Relaxed structures: amorphous Al0.8Hf0.2O0.97N0.42 on 4H-SiC

The learned potential PET-MAD made the insulator by melting and quenching. DFT then relaxed each cell, the stacks only partly.

A periodic stack with two interfaces, and hydrogen caps where the channel is cut (Al40C120H24Hf10N24O56Si120), relaxed in r2SCAN:
394
Lattice="9.2284 5.328 0 -9.2284 5.328 0 0 0 45.3188" pbc="T T T"
Si 9.185 5.321 0.016
Si 1.489 2.676 0.052
Si 4.612 2.686 0.304
C -3.068 7.082 0.484
C 3.063 1.785 0.614
C -7.684 4.44 0.59
C -4.639 4.424 0.56
C -1.56 4.439 0.618
C 1.511 4.443 0.61
C 7.657 4.423 0.637
C -0.016 7.109 0.575
C 3.078 7.102 0.61
C 6.162 7.095 0.624
C -0.013 1.773 0.669
C 4.582 4.446 0.682
Si -3.067 1.776 2.502
Si -0.01 1.779 2.525
Si 3.067 1.777 2.55
Si -4.62 4.427 2.483
Si -1.543 4.437 2.491
Si 1.527 4.443 2.504
Si -3.063 7.097 2.507
Si -0.003 7.107 2.48
Si 3.075 7.107 2.498
Si -1.54 9.765 2.507
Si 1.544 9.761 2.49
Si 4.608 4.446 2.56
C -1.538 0.888 3.142
C 1.538 0.888 3.142
C -6.152 3.552 3.142
C -3.076 3.552 3.142
C 0 3.552 3.142
C 3.076 3.552 3.142
C 6.152 3.552 3.142
C -4.614 6.216 3.142
C -1.538 6.216 3.142
C 1.538 6.216 3.142
C 4.614 6.216 3.142
C 0 8.88 3.142
Si -1.538 0.888 5.036
Si 1.538 0.888 5.036
Si -6.152 3.552 5.036
Si -3.076 3.552 5.036
Si 0 3.552 5.036
Si 3.076 3.552 5.036
Si 6.152 3.552 5.036
Si -4.614 6.216 5.036
Si -1.538 6.216 5.036
Si 1.538 6.216 5.036
Si 4.614 6.216 5.036
Si 0 8.88 5.036
C -3.076 1.776 5.666
C 0 1.776 5.666
C 3.076 1.776 5.666
C -7.69 4.44 5.666
C -4.614 4.44 5.666
C -1.538 4.44 5.666
C 1.538 4.44 5.666
C 4.614 4.44 5.666
C 7.69 4.44 5.666
C -3.076 7.104 5.666
C 0 7.104 5.666
C 3.076 7.104 5.666
Si -3.076 1.776 7.554
Si 0 1.776 7.554
Si 3.076 1.776 7.554
Si -7.69 4.44 7.554
Si -4.614 4.44 7.554
Si -1.538 4.44 7.554
Si 1.538 4.44 7.554
Si 4.614 4.44 7.554
Si 7.69 4.44 7.554
Si -3.076 7.104 7.554
Si 0 7.104 7.554
Si 3.076 7.104 7.554
C 0 0 8.178
C -4.614 2.664 8.178
C -1.538 2.664 8.178
C 1.538 2.664 8.178
C 4.614 2.664 8.178
C -6.152 5.328 8.178
C -3.076 5.328 8.178
C 0 5.328 8.178
C 3.076 5.328 8.178
C 6.152 5.328 8.178
C -1.538 7.992 8.178
C 1.538 7.992 8.178
Si 0 0 10.071
Si -4.614 2.664 10.071
Si -1.538 2.664 10.071
Si 1.538 2.664 10.071
Si 4.614 2.664 10.071
Si -6.152 5.328 10.071
Si -3.076 5.328 10.071
Si 0 5.328 10.071
Si 3.076 5.328 10.071
Si 6.152 5.328 10.071
Si -1.538 7.992 10.071
Si 1.538 7.992 10.071
C -3.076 1.776 10.702
C 0 1.776 10.702
C 3.076 1.776 10.702
C -7.69 4.44 10.702
C -4.614 4.44 10.702
C -1.538 4.44 10.702
C 1.538 4.44 10.702
C 4.614 4.44 10.702
C 7.69 4.44 10.702
C -3.076 7.104 10.702
C 0 7.104 10.702
C 3.076 7.104 10.702
H -3.076 1.776 11.772
H 0 1.776 11.772
H 3.076 1.776 11.772
H -7.69 4.44 11.772
H -4.614 4.44 11.772
H -1.538 4.44 11.772
H 1.538 4.44 11.772
H 4.614 4.44 11.772
H 7.69 4.44 11.772
H -3.076 7.104 11.772
H 0 7.104 11.772
H 3.076 7.104 11.772
H -3.076 1.776 15.632
H 0 1.776 15.632
H 3.076 1.776 15.632
H -7.69 4.44 15.632
H -4.614 4.44 15.632
H -1.538 4.44 15.632
H 1.538 4.44 15.632
H 4.614 4.44 15.632
H 7.69 4.44 15.632
H -3.076 7.104 15.632
H 0 7.104 15.632
H 3.076 7.104 15.632
C -3.076 1.776 16.702
C 0 1.776 16.702
C 3.076 1.776 16.702
C -7.69 4.44 16.702
C -4.614 4.44 16.702
C -1.538 4.44 16.702
C 1.538 4.44 16.702
C 4.614 4.44 16.702
C 7.69 4.44 16.702
C -3.076 7.104 16.702
C 0 7.104 16.702
C 3.076 7.104 16.702
Si 0 0 17.333
Si -4.614 2.664 17.333
Si -1.538 2.664 17.333
Si 1.538 2.664 17.333
Si 4.614 2.664 17.333
Si -6.152 5.328 17.333
Si -3.076 5.328 17.333
Si 0 5.328 17.333
Si 3.076 5.328 17.333
Si 6.152 5.328 17.333
Si -1.538 7.992 17.333
Si 1.538 7.992 17.333
C 0 0 19.227
C -4.614 2.664 19.227
C -1.538 2.664 19.227
C 1.538 2.664 19.227
C 4.614 2.664 19.227
C -6.152 5.328 19.227
C -3.076 5.328 19.227
C 0 5.328 19.227
C 3.076 5.328 19.227
C 6.152 5.328 19.227
C -1.538 7.992 19.227
C 1.538 7.992 19.227
Si -3.076 1.776 19.85
Si 0 1.776 19.85
Si 3.076 1.776 19.85
Si -7.69 4.44 19.85
Si -4.614 4.44 19.85
Si -1.538 4.44 19.85
Si 1.538 4.44 19.85
Si 4.614 4.44 19.85
Si 7.69 4.44 19.85
Si -3.076 7.104 19.85
Si 0 7.104 19.85
Si 3.076 7.104 19.85
C -3.076 1.776 21.738
C 0 1.776 21.738
C 3.076 1.776 21.738
C -7.69 4.44 21.738
C -4.614 4.44 21.738
C -1.538 4.44 21.738
C 1.538 4.44 21.738
C 4.614 4.44 21.738
C 7.69 4.44 21.738
C -3.076 7.104 21.738
C 0 7.104 21.738
C 3.076 7.104 21.738
Si -1.538 0.888 22.369
Si 1.538 0.888 22.369
Si -6.152 3.552 22.369
Si -3.076 3.552 22.369
Si 0 3.552 22.369
Si 3.076 3.552 22.369
Si 6.152 3.552 22.369
Si -4.614 6.216 22.369
Si -1.538 6.216 22.369
Si 1.538 6.216 22.369
Si 4.614 6.216 22.369
Si 0 8.88 22.369
C -1.538 0.888 24.262
C 1.538 0.888 24.262
C -6.152 3.552 24.262
C -3.076 3.552 24.262
C 0 3.552 24.262
C 3.076 3.552 24.262
C 6.152 3.552 24.262
C -4.614 6.216 24.262
C -1.538 6.216 24.262
C 1.538 6.216 24.262
C 4.614 6.216 24.262
C 0 8.88 24.262
Si -3.072 1.78 24.88
Si 0.001 1.767 24.899
Si -4.618 4.441 24.91
Si -1.543 4.441 24.892
Si 1.549 4.444 24.898
Si 4.62 4.436 24.895
Si -6.152 7.102 24.908
Si -3.081 7.113 24.919
Si -0.003 7.106 24.91
Si 3.085 7.103 24.886
Si -1.531 9.761 24.883
Si 1.542 9.761 24.895
C -3.048 1.78 26.756
C 0.01 1.755 26.816
C 3.061 1.773 26.815
C -4.62 4.45 26.804
C -1.536 4.447 26.772
C 4.645 4.443 26.776
C 1.575 4.462 26.794
C -3.09 7.136 26.826
C 0.003 7.109 26.836
C 3.116 7.099 26.763
C 1.551 9.735 26.783
C -1.503 9.753 26.756
Si -4.572 2.665 27.428
Si -1.53 2.673 27.362
Si 1.536 2.686 27.399
Si 0.008 5.326 27.407
Si 3.143 5.35 27.409
Si 6.216 5.325 27.368
Si -3.077 5.351 27.444
Si 1.59 7.944 27.392
Si 0.023 10.599 27.423
Si 4.559 2.696 27.488
Si -6.18 5.32 27.458
Si -1.543 8.011 27.454
O -0.003 5.179 29.014
O 1.788 7.892 29.044
O -1.488 2.68 29.069
O 1.431 2.749 29.069
N -3.156 5.445 29.141
N 6.338 5.353 29.068
O 3.396 5.471 29.062
O -1.65 8.114 29.131
O 0.087 10.333 29.079
N -4.457 2.62 29.154
N 4.346 2.823 29.235
N -6.341 5.315 29.213
Al -0.034 3.633 29.764
Al 4.824 4.607 29.944
Al 6.275 7.013 29.868
Al 1.578 9.435 29.964
Al 2.912 1.698 30.105
Hf -4.584 4.429 30.177
Al 3.124 6.892 30.272
Hf -3.182 7.164 30.272
Hf 7.79 4.526 30.575
O 6.007 3.779 31.127
O 4.882 6.271 31.097
O 2.923 8.63 31.138
O -4.834 6.378 31.246
O 0.368 9.072 31.225
O -1.753 1.157 31.291
O 1.573 1.621 31.298
O 2.263 5.843 31.415
O -0.378 3.933 31.472
O -2.255 6.364 31.903
O -3.93 3.855 32.017
Hf 0.186 2.103 32.542
Al -0.92 5.358 32.452
Al -5.648 3.572 32.781
Hf 5.868 6.618 32.914
Al 0.316 8.38 32.884
Al 1.762 5.369 32.98
O -1.195 9.226 33.188
N 0.268 6.508 33.338
Hf -3.655 5.781 33.392
O -5.558 5.193 33.544
O 1.148 3.688 33.596
O -1.901 4.673 33.742
O -1.582 1.795 33.777
O 4.339 7.661 33.801
O 1.871 8.864 33.768
O 5.636 4.979 33.975
N 0.968 1.115 34.187
O 2.931 5.568 34.231
Al -7.002 5.185 34.516
O -3.661 7.452 34.476
Al -2.185 9.234 34.688
Al 1.669 2.663 35.017
Al 3.152 7.167 35.111
Al 4.225 4.736 35.198
Al -0.02 6.676 35.194
Al -0.762 1.348 35.379
Al -1.971 4.211 35.426
O -3.591 4.864 35.554
O -1.152 7.968 35.61
N 3.171 3.25 35.9
O 7.971 5.081 35.889
O -0.547 5.131 36.012
O 1.532 7.138 35.971
O 4.309 6.229 36.116
Al -4.349 7.722 36.128
O -2.017 2.587 36.157
O -6.309 5.638 36.175
O 5.646 4.006 36.291
O 3.578 8.542 36.429
O 0.617 2.033 36.466
Al -4.645 5.079 36.992
Hf -3.825 2.27 37.135
Al -0.787 9.005 37.072
Al -7.671 6.042 37.294
Al 2.052 8.2 37.341
O 0.926 9.65 37.394
Al 2.571 3.37 37.723
Al -0.059 5.335 37.707
N -3.969 6.773 37.679
Al 5.615 4.611 38.088
N -0.368 7.113 38.112
N -4.033 3.959 38.409
N 1.49 4.646 38.456
N 2.338 1.675 38.648
Al -2.224 7.236 38.613
N -2.003 9.159 38.563
N 5.224 6.36 38.684
N 4.083 3.842 38.775
O -1.035 4.337 38.86
N 2.493 7.586 39.015
Al -5.058 7.339 39.22
O -0.334 0.829 39.486
Hf 3.16 5.575 39.524
Al -2.642 4.536 39.615
Al 0.715 7.35 39.628
Hf -4.816 2.823 40.048
Al 0.378 4.391 40.003
O -2.53 6.229 39.997
Al -1.011 9.849 39.956
Al 1.202 1.569 40.089
Al -1.397 1.812 40.714
O -0.08 8.528 40.746
N 0.941 5.938 40.837
N -2.702 3.078 40.903
O -5.106 7.122 40.936
N 0.214 2.883 41.1
O 4.065 6.326 41.225
O 7.469 5.411 41.314
O -7.438 5.887 41.394
N -5.017 4.15 41.471
Al -5.666 5.74 41.758
Al -3.551 3.711 42.492
Hf 0.214 6.988 42.463
Al -0.007 3.545 42.849
Al 7.576 4.696 42.937
Al 4.533 6.063 42.891
Al 1.296 0.843 43.022
N -0.034 5.267 43.53
O -1.41 8.19 43.532
O -1.434 2.782 43.649
O -3.188 5.059 43.596
N 5.986 5.196 43.624
O -6.288 5.649 43.632
O 4.796 7.789 43.628
O 1.526 7.877 43.63
O 1.347 2.565 43.694
O 3.169 5.338 43.713
N 9.112 5.345 43.658
Si -3.089 5.25 45.197
Si -0.038 5.324 45.241
Si -1.515 8.03 45.213
Si -1.535 2.662 45.288
Si -6.158 5.337 45.274
Si 3.042 5.322 45.31
Si 6.119 5.31 45.297
Si 4.634 7.95 45.291
Si 1.545 7.979 45.262

A periodic stack with two interfaces, and hydrogen caps where the channel is cut (Al40C120H24Hf10N24O56Si120), relaxed in r2SCAN:
394
Lattice="9.2284 5.328 0 -9.2284 5.328 0 0 0 44.7248" pbc="T T T"
Si 1.506 7.899 -0.003
Si -1.553 7.957 0.032
Si -0.024 5.276 0.084
Si 3.073 5.283 0.057
Si -6.157 5.309 0.214
C 1.533 9.719 0.549
C -0.011 1.738 0.609
C 3.058 1.766 0.587
C -4.614 4.409 0.565
C -1.572 4.418 0.645
C 4.632 4.422 0.609
C -3.1 7.096 0.644
C 3.056 7.075 0.644
C 6.126 7.097 0.58
C -1.542 9.734 0.641
C 1.528 4.424 0.68
C -0.02 7.07 0.657
Si -0.005 1.771 2.489
Si 3.071 1.778 2.522
Si -4.608 4.432 2.517
Si -1.545 4.436 2.514
Si 1.533 4.437 2.531
Si 4.627 4.437 2.499
Si 7.684 4.437 2.505
Si -3.078 7.108 2.514
Si -0.001 7.095 2.529
Si 3.073 7.095 2.518
Si 6.148 7.1 2.483
Si 1.535 9.758 2.518
C -1.538 0.888 3.142
C 1.538 0.888 3.142
C -6.152 3.552 3.142
C -3.076 3.552 3.142
C 0 3.552 3.142
C 3.076 3.552 3.142
C 6.152 3.552 3.142
C -4.614 6.216 3.142
C -1.538 6.216 3.142
C 1.538 6.216 3.142
C 4.614 6.216 3.142
C 0 8.88 3.142
Si -1.538 0.888 5.036
Si 1.538 0.888 5.036
Si -6.152 3.552 5.036
Si -3.076 3.552 5.036
Si 0 3.552 5.036
Si 3.076 3.552 5.036
Si 6.152 3.552 5.036
Si -4.614 6.216 5.036
Si -1.538 6.216 5.036
Si 1.538 6.216 5.036
Si 4.614 6.216 5.036
Si 0 8.88 5.036
C -3.076 1.776 5.666
C 0 1.776 5.666
C 3.076 1.776 5.666
C -7.69 4.44 5.666
C -4.614 4.44 5.666
C -1.538 4.44 5.666
C 1.538 4.44 5.666
C 4.614 4.44 5.666
C 7.69 4.44 5.666
C -3.076 7.104 5.666
C 0 7.104 5.666
C 3.076 7.104 5.666
Si -3.076 1.776 7.554
Si 0 1.776 7.554
Si 3.076 1.776 7.554
Si -7.69 4.44 7.554
Si -4.614 4.44 7.554
Si -1.538 4.44 7.554
Si 1.538 4.44 7.554
Si 4.614 4.44 7.554
Si 7.69 4.44 7.554
Si -3.076 7.104 7.554
Si 0 7.104 7.554
Si 3.076 7.104 7.554
C 0 0 8.178
C -4.614 2.664 8.178
C -1.538 2.664 8.178
C 1.538 2.664 8.178
C 4.614 2.664 8.178
C -6.152 5.328 8.178
C -3.076 5.328 8.178
C 0 5.328 8.178
C 3.076 5.328 8.178
C 6.152 5.328 8.178
C -1.538 7.992 8.178
C 1.538 7.992 8.178
Si 0 0 10.071
Si -4.614 2.664 10.071
Si -1.538 2.664 10.071
Si 1.538 2.664 10.071
Si 4.614 2.664 10.071
Si -6.152 5.328 10.071
Si -3.076 5.328 10.071
Si 0 5.328 10.071
Si 3.076 5.328 10.071
Si 6.152 5.328 10.071
Si -1.538 7.992 10.071
Si 1.538 7.992 10.071
C -3.076 1.776 10.702
C 0 1.776 10.702
C 3.076 1.776 10.702
C -7.69 4.44 10.702
C -4.614 4.44 10.702
C -1.538 4.44 10.702
C 1.538 4.44 10.702
C 4.614 4.44 10.702
C 7.69 4.44 10.702
C -3.076 7.104 10.702
C 0 7.104 10.702
C 3.076 7.104 10.702
H -3.076 1.776 11.772
H 0 1.776 11.772
H 3.076 1.776 11.772
H -7.69 4.44 11.772
H -4.614 4.44 11.772
H -1.538 4.44 11.772
H 1.538 4.44 11.772
H 4.614 4.44 11.772
H 7.69 4.44 11.772
H -3.076 7.104 11.772
H 0 7.104 11.772
H 3.076 7.104 11.772
H -3.076 1.776 15.632
H 0 1.776 15.632
H 3.076 1.776 15.632
H -7.69 4.44 15.632
H -4.614 4.44 15.632
H -1.538 4.44 15.632
H 1.538 4.44 15.632
H 4.614 4.44 15.632
H 7.69 4.44 15.632
H -3.076 7.104 15.632
H 0 7.104 15.632
H 3.076 7.104 15.632
C -3.076 1.776 16.702
C 0 1.776 16.702
C 3.076 1.776 16.702
C -7.69 4.44 16.702
C -4.614 4.44 16.702
C -1.538 4.44 16.702
C 1.538 4.44 16.702
C 4.614 4.44 16.702
C 7.69 4.44 16.702
C -3.076 7.104 16.702
C 0 7.104 16.702
C 3.076 7.104 16.702
Si 0 0 17.333
Si -4.614 2.664 17.333
Si -1.538 2.664 17.333
Si 1.538 2.664 17.333
Si 4.614 2.664 17.333
Si -6.152 5.328 17.333
Si -3.076 5.328 17.333
Si 0 5.328 17.333
Si 3.076 5.328 17.333
Si 6.152 5.328 17.333
Si -1.538 7.992 17.333
Si 1.538 7.992 17.333
C 0 0 19.227
C -4.614 2.664 19.227
C -1.538 2.664 19.227
C 1.538 2.664 19.227
C 4.614 2.664 19.227
C -6.152 5.328 19.227
C -3.076 5.328 19.227
C 0 5.328 19.227
C 3.076 5.328 19.227
C 6.152 5.328 19.227
C -1.538 7.992 19.227
C 1.538 7.992 19.227
Si -3.076 1.776 19.85
Si 0 1.776 19.85
Si 3.076 1.776 19.85
Si -7.69 4.44 19.85
Si -4.614 4.44 19.85
Si -1.538 4.44 19.85
Si 1.538 4.44 19.85
Si 4.614 4.44 19.85
Si 7.69 4.44 19.85
Si -3.076 7.104 19.85
Si 0 7.104 19.85
Si 3.076 7.104 19.85
C -3.076 1.776 21.738
C 0 1.776 21.738
C 3.076 1.776 21.738
C -7.69 4.44 21.738
C -4.614 4.44 21.738
C -1.538 4.44 21.738
C 1.538 4.44 21.738
C 4.614 4.44 21.738
C 7.69 4.44 21.738
C -3.076 7.104 21.738
C 0 7.104 21.738
C 3.076 7.104 21.738
Si -1.538 0.888 22.368
Si 1.538 0.888 22.368
Si -6.152 3.552 22.368
Si -3.076 3.552 22.368
Si 0 3.552 22.368
Si 3.076 3.552 22.368
Si 6.152 3.552 22.368
Si -4.614 6.216 22.368
Si -1.538 6.216 22.368
Si 1.538 6.216 22.368
Si 4.614 6.216 22.368
Si 0 8.88 22.368
C -1.538 0.888 24.262
C 1.538 0.888 24.262
C -6.152 3.552 24.262
C -3.076 3.552 24.262
C 0 3.552 24.262
C 3.076 3.552 24.262
C 6.152 3.552 24.262
C -4.614 6.216 24.262
C -1.538 6.216 24.262
C 1.538 6.216 24.262
C 4.614 6.216 24.262
C 0 8.88 24.262
Si -3.073 1.775 24.869
Si 0.008 1.763 24.89
Si -7.686 4.441 24.903
Si -4.618 4.447 24.889
Si -1.547 4.44 24.873
Si 1.547 4.439 24.861
Si 4.613 4.443 24.908
Si 7.694 4.441 24.884
Si -6.147 7.105 24.946
Si -3.086 7.114 24.916
Si 0.004 7.115 24.873
Si 3.087 7.112 24.897
C -3.049 1.792 26.719
C -4.603 4.466 26.746
C -1.517 9.776 26.743
C 0.032 1.775 26.759
C -7.682 4.446 26.774
C -1.551 4.455 26.845
C 1.556 4.46 26.783
C 4.607 4.476 26.794
C -3.074 7.135 26.799
C 0.019 7.135 26.831
C 3.102 7.132 26.769
C 3.095 1.804 26.89
Si 0.008 5.349 27.105
Si 6.18 5.342 27.318
Si -1.503 2.628 27.365
Si -4.563 2.7 27.39
Si 1.526 2.683 27.425
Si -6.143 5.312 27.437
Si -3.129 5.38 27.429
Si 3.091 5.385 27.433
Si -1.552 8.031 27.418
Si 1.6 8.024 27.443
Si -9.207 5.317 27.457
Si 4.654 2.745 27.572
O -1.481 2.465 28.985
O 6.322 5.444 28.953
O -1.547 8.115 29.045
N -4.446 2.705 29.091
O 1.289 2.854 29.054
O -6.124 5.072 29.052
O -3.319 5.449 29.062
O 2.966 5.461 29.064
O 1.741 8.041 29.077
N 4.862 2.924 29.245
N 0.075 10.609 29.17
Al -2.995 1.77 29.788
Al 3.275 7.18 30.002
Al 0.157 1.616 30.067
Al -7.545 4.393 30.204
Al -4.697 4.377 30.194
Al -3.479 6.914 30.171
Hf -1.626 9.694 30.338
Al 1.396 4.033 30.508
Al 4.426 4.198 30.532
O 0.822 5.644 30.745
O 4.543 6.022 30.826
O -7.654 6.138 31.024
N 3.143 8.738 31.139
N -1.923 1.156 31.201
O 0.079 3.046 31.188
O 2.927 3.472 31.285
N -4.611 5.992 31.346
O -2.939 3.775 31.361
O -2.128 6.839 31.375
O 0.055 9.081 31.407
N 5.983 4.021 31.816
Al -1.511 2.847 31.931
Hf -0.169 6.754 32.032
Al 5.79 5.855 32.196
Hf -6.242 6.917 32.195
Al -3.105 5.294 32.361
O 1.684 7.23 32.966
O -1.295 5.275 33.084
Hf 3.668 8.275 33.14
Al 0.057 9.706 33.137
O -7.669 5.212 33.524
N 4.856 6.7 33.453
O -1.142 2.757 33.652
O -4.175 4.617 33.703
O 7.768 5.194 33.709
N -0.6 8.053 33.822
Hf -2.597 8.543 33.788
O -4.225 7.302 34.019
O 2.465 2.43 34.073
Al -0.707 4.321 34.499
Al -1.426 1.348 34.71
Al 1.746 1.019 34.878
O 0.837 5.243 34.925
Hf 1.053 7.344 34.888
N 3.08 7.891 35.14
Al -4.077 5.639 35.216
Al 4.525 6.559 35.274
Hf 3.978 3.059 35.603
O 5.921 3.881 35.572
O -2.509 6.4 35.72
O 6.34 6.863 35.678
N 0.119 1.351 35.751
N -6.031 5.894 35.963
N -1.232 3.94 36.204
N 3.477 5.132 36.153
O 0.989 9.117 36.206
O -3.975 4.278 36.426
Al 1.602 5.088 36.634
Hf -5.918 3.75 36.758
Al -2.86 2.92 36.865
Al -8.944 5.309 36.93
Al -1.501 5.638 36.947
O 0.242 6.578 36.97
Al -0.157 2.708 37.149
O 4.624 7.429 37.367
N -4.663 7.72 37.441
Al -2.952 8.886 37.354
Al -6.207 6.581 37.74
N -1.083 9.682 37.687
N 1.29 3.691 37.778
Al 4.124 5.79 37.83
Al 0.386 8.263 37.776
O 2.188 8.352 38.237
N 1.259 0.767 38.267
N -1.678 2.329 38.318
O -2.181 7.528 38.305
O -2.299 5.123 38.532
N 5.488 4.844 38.587
O 2.585 5.831 38.735
Al -3.623 6.46 38.688
O -5.224 5.551 38.872
Hf 7.354 5.655 39.02
O 0.286 7.897 39.544
Al -1.881 3.708 39.596
Hf 1.768 4.161 39.707
Al 2.032 7.302 39.664
Al -1.428 7.913 39.897
Al 0.946 1.211 39.967
Al 5.274 3.829 40.194
N 2.366 2.215 40.5
O -0.188 3.792 40.52
Al -5.477 6.263 40.537
N -3.889 7.247 40.469
N 7.085 4.13 40.647
O -0.602 0.887 40.69
O -3.169 3.503 40.703
O 3.692 4.353 40.83
O 3.357 7.706 40.779
O 1.451 6.098 41.068
O -1.357 6.572 41.052
Al -4.685 3.547 41.486
O -5.584 5.022 41.718
Al 7.796 5.187 41.981
Al -2.875 6.883 42.034
Al 3.088 3.252 42.136
Al 0.036 6.671 42.134
Al 2.871 6.737 42.186
Al -0.093 3.505 42.302
N 1.501 2.879 42.995
O 4.295 7.87 43.047
O 4.558 2.631 43.053
O -1.425 2.718 43.09
O -0.093 5.197 43.139
O 3.112 5.271 43.149
O 6.391 5.374 43.059
O -3.121 5.483 43.08
O 1.424 7.581 43.075
O -1.514 7.734 43.127
O -0.067 10.424 43.078
Si -1.55 2.643 44.698
Si 1.492 2.673 44.666
Si -3.072 5.343 44.68
Si 6.187 5.318 44.654
Si 4.568 7.936 44.676
Si -4.609 7.982 44.706
Si -0.034 10.616 44.67
